Relaxed structures: Fm-3m Ag(111) on Ama2 Sr2GeSe4(010)

11 cells of Ag(111) on 1 of Sr2GeSe4(010), with [2-31] along [001]; the film is strained by +0.9% and −4.4% in the plane and +1.6% along its normal. The learned potential PET-MAD placed the film on the substrate, for up to three pairs of terminations. DFT then relaxed up to 6 Å on each side of the interface, with the rest of the substrate held and the rest of the film rigid, and the same atoms of each slab alone.

The interface (Ag55Ge8Se32Sr16), relaxed in r2SCAN+rVV10:
111
Lattice="7.4389 0 0 0 10.2944 0 0 0 44.8" pbc="T T F"
Sr 0.286 0.104 6.528
Se 5.981 2.559 6.644
Se 1.189 7.544 6.602
Sr 3.903 7.481 8.044
Se 2.924 4.494 8.142
Se 2.708 0.74 8.19
Ge 4.27 2.562 8.239
Ge 0.185 7.567 8.76
Se 6.202 9.454 8.862
Se 6.27 5.707 9.011
Sr 0.462 3.074 9.175
Se 5.234 2.413 10.407
Se 1.916 7.646 10.408
Sr 3.89 5.057 11.216
Sr 3.647 10.262 11.175
Se 1.979 2.574 11.911
Se 5.119 7.721 11.974
Sr 0.406 7.721 13.191
Se 6.375 0.625 13.475
Se 6.375 4.522 13.475
Ge 0.275 2.574 13.559
Ge 3.994 7.721 14.071
Se 2.655 5.773 14.154
Se 2.655 9.669 14.154
Sr 4.126 2.574 14.439
Se 1.399 2.574 15.656
Se 5.699 7.721 15.718
Sr 0.002 0 16.455
Sr 0.002 5.147 16.455
Se 5.699 2.574 17.191
Se 1.399 7.721 17.253
Sr 4.126 7.721 18.471
Se 2.655 0.625 18.755
Ge 3.994 2.574 18.839
Se 2.655 4.522 18.755
Se 6.375 5.773 19.434
Ge 0.275 7.721 19.351
Se 6.375 9.669 19.434
Sr 0.406 2.574 19.718
Se 5.119 2.574 20.936
Se 1.979 7.721 20.998
Sr 3.825 10.265 21.736
Sr 3.659 5.083 21.765
Se 1.936 2.479 22.542
Se 5.191 7.608 22.529
Sr 0.474 8.223 23.708
Se 6.157 0.489 23.852
Se 6.074 4.246 23.927
Ge 0.067 2.358 24.012
Se 2.703 5.88 24.683
Ge 4.185 7.748 24.675
Se 2.841 9.658 24.943
Sr 3.992 2.306 25.324
Se 1.03 2.204 26.24
Sr 0.247 5.159 26.211
Se 6.011 7.781 26.262
Ag 1.421 0.267 28.641
Ag 6.803 2.153 28.584
Ag 6.144 9.63 28.585
Ag 4.137 1.221 28.703
Ag 2.13 3.118 28.731
Ag 4.798 4.006 28.668
Ag 2.746 5.877 28.685
Ag 5.438 6.767 28.703
Ag 3.432 8.702 28.658
Ag 0.76 7.758 28.763
Ag 0.059 4.949 29.081
Ag 7.181 0.54 31.016
Ag 2.461 1.477 31.094
Ag 5.167 2.427 31.105
Ag 3.109 4.295 31.117
Ag 3.813 7.126 31.08
Ag 6.51 8.04 31.088
Ag 1.791 9.006 31.102
Ag 4.5 9.908 31.083
Ag 0.419 3.291 31.183
Ag 5.785 5.232 31.176
Ag 1.132 6.217 31.216
Ag 5.505 0.84 33.498
Ag 0.771 1.776 33.498
Ag 3.476 2.712 33.498
Ag 6.181 3.648 33.498
Ag 1.447 4.584 33.498
Ag 4.152 5.519 33.498
Ag 6.857 6.455 33.498
Ag 2.123 7.391 33.498
Ag 4.828 8.327 33.498
Ag 0.094 9.263 33.498
Ag 2.8 10.199 33.498
Ag 1.179 0.184 35.875
Ag 3.884 1.12 35.875
Ag 6.589 2.056 35.875
Ag 1.855 2.991 35.875
Ag 4.56 3.927 35.875
Ag 7.265 4.863 35.875
Ag 2.531 5.799 35.875
Ag 5.236 6.735 35.875
Ag 0.502 7.671 35.875
Ag 3.208 8.607 35.875
Ag 5.913 9.542 35.875
Ag 7.005 0.467 38.279
Ag 2.271 1.402 38.279
Ag 4.976 2.338 38.279
Ag 0.242 3.274 38.279
Ag 2.947 4.21 38.279
Ag 5.652 5.146 38.279
Ag 0.918 6.082 38.279
Ag 3.623 7.017 38.279
Ag 6.328 7.953 38.279
Ag 1.594 8.889 38.279
Ag 4.3 9.825 38.279

The strained slab of Fm-3m Ag(111) alone (Ag55), relaxed in r2SCAN+rVV10:
55
Lattice="7.4389 0 0 0 10.2944 0 0 0 23.04" pbc="T T F"
Ag 1.378 0.279 6.74
Ag 4.082 1.214 6.737
Ag 6.788 2.149 6.742
Ag 2.054 3.085 6.74
Ag 4.757 4.022 6.739
Ag 0.025 4.957 6.739
Ag 2.73 5.893 6.739
Ag 5.435 6.829 6.738
Ag 0.701 7.765 6.739
Ag 3.406 8.701 6.741
Ag 6.112 9.638 6.742
Ag 7.194 0.56 9.145
Ag 2.46 1.496 9.142
Ag 5.164 2.432 9.141
Ag 0.432 3.367 9.14
Ag 3.136 4.304 9.142
Ag 5.842 5.239 9.14
Ag 1.108 6.177 9.142
Ag 3.814 7.112 9.141
Ag 6.519 8.047 9.14
Ag 1.785 8.983 9.141
Ag 4.49 9.92 9.141
Ag 5.568 0.839 11.521
Ag 0.834 1.775 11.521
Ag 3.539 2.711 11.521
Ag 6.244 3.647 11.521
Ag 1.51 4.583 11.521
Ag 4.215 5.519 11.521
Ag 6.92 6.454 11.521
Ag 2.186 7.39 11.521
Ag 4.891 8.326 11.521
Ag 0.157 9.262 11.521
Ag 2.862 10.198 11.521
Ag 1.242 0.183 13.899
Ag 3.947 1.119 13.899
Ag 6.652 2.055 13.899
Ag 1.918 2.991 13.899
Ag 4.623 3.926 13.899
Ag 7.328 4.862 13.899
Ag 2.594 5.798 13.899
Ag 5.299 6.734 13.899
Ag 0.566 7.67 13.899
Ag 3.271 8.606 13.899
Ag 5.976 9.542 13.899
Ag 7.067 0.466 16.303
Ag 2.334 1.401 16.303
Ag 5.039 2.337 16.303
Ag 0.305 3.273 16.303
Ag 3.01 4.209 16.303
Ag 5.715 5.145 16.303
Ag 0.981 6.081 16.303
Ag 3.686 7.017 16.303
Ag 6.391 7.952 16.303
Ag 1.657 8.888 16.303
Ag 4.363 9.824 16.303
